Relaxed structures: Na2LiCoH6

In Na2LiCoH6, every Co atom was replaced by Mn, Fe or Rh. Each began in the structure of Na2LiCoH6, and the atoms and the lattice relaxed within its symmetry.

Na2LiCoH6 (P-3m1), relaxed in LDA (GPAW):
{"group": "P-3m1", "cell": {"a": 4.927, "c": 4.696}, "sites": [["Co", "1b", 0, 0, 0.5], ["H", "6i", 0.146, 0.292, 0.3098], ["Li", "1a", 0, 0, 0], ["Na", "2d", "1/3", "2/3", 0.6602]]}

Na2LiCoH6 (P-3m1), relaxed in r2SCAN (GPAW):
{"group": "P-3m1", "cell": {"a": 5.038, "c": 4.753}, "sites": [["Co", "1b", 0, 0, 0.5], ["H", "6i", 0.1436, 0.2871, 0.3097], ["Li", "1a", 0, 0, 0], ["Na", "2d", "1/3", "2/3", 0.6571]]}

Na2LiCoH6 (P-3m1), relaxed in r2SCANh (VASP):
{"group": "P-3m1", "cell": {"a": 5.016, "c": 4.717}, "sites": [["Co", "1b", 0, 0, 0.5], ["H", "6i", 0.1436, 0.2872, 0.3083], ["Li", "1a", 0, 0, 0], ["Na", "2d", "1/3", "2/3", 0.6564]]}

Na2LiMnH6 (P-3m1), spin-polarized, relaxed in HSE06 (VASP):
{"group": "P-3m1", "cell": {"a": 5.183, "c": 4.903}, "sites": [["H", "6i", 0.1464, 0.2928, 0.2955], ["Li", "1a", 0, 0, 0], ["Mn", "1b", 0, 0, 0.5], ["Na", "2d", "1/3", "2/3", 0.651]]}

Na2LiFeH6 (P-3m1), spin-polarized, relaxed in LDA (GPAW):
{"group": "P-3m1", "cell": {"a": 4.963, "c": 4.768}, "sites": [["Fe", "1b", 0, 0, 0.5], ["H", "6i", 0.1477, 0.2953, 0.3024], ["Li", "1a", 0, 0, 0], ["Na", "2d", "1/3", "2/3", 0.6606]]}

Na2LiRhH6 (P-3m1), relaxed in LDA (GPAW):
{"group": "P-3m1", "cell": {"a": 5.074, "c": 4.906}, "sites": [["H", "6i", 0.1514, 0.3027, 0.3011], ["Li", "1a", 0, 0, 0], ["Na", "2d", "1/3", "2/3", 0.6512], ["Rh", "1b", 0, 0, 0.5]]}

Na2LiRhH6 (P-3m1), relaxed in r2SCAN (GPAW):
{"group": "P-3m1", "cell": {"a": 5.192, "c": 4.973}, "sites": [["H", "6i", 0.1484, 0.2967, 0.3025], ["Li", "1a", 0, 0, 0], ["Na", "2d", "1/3", "2/3", 0.6467], ["Rh", "1b", 0, 0, 0.5]]}

Na2LiRhH6 (P-3m1), relaxed in r2SCANh (VASP):
{"group": "P-3m1", "cell": {"a": 5.166, "c": 4.931}, "sites": [["H", "6i", 0.149, 0.2979, 0.3007], ["Li", "1a", 0, 0, 0], ["Na", "2d", "1/3", "2/3", 0.649], ["Rh", "1b", 0, 0, 0.5]]}
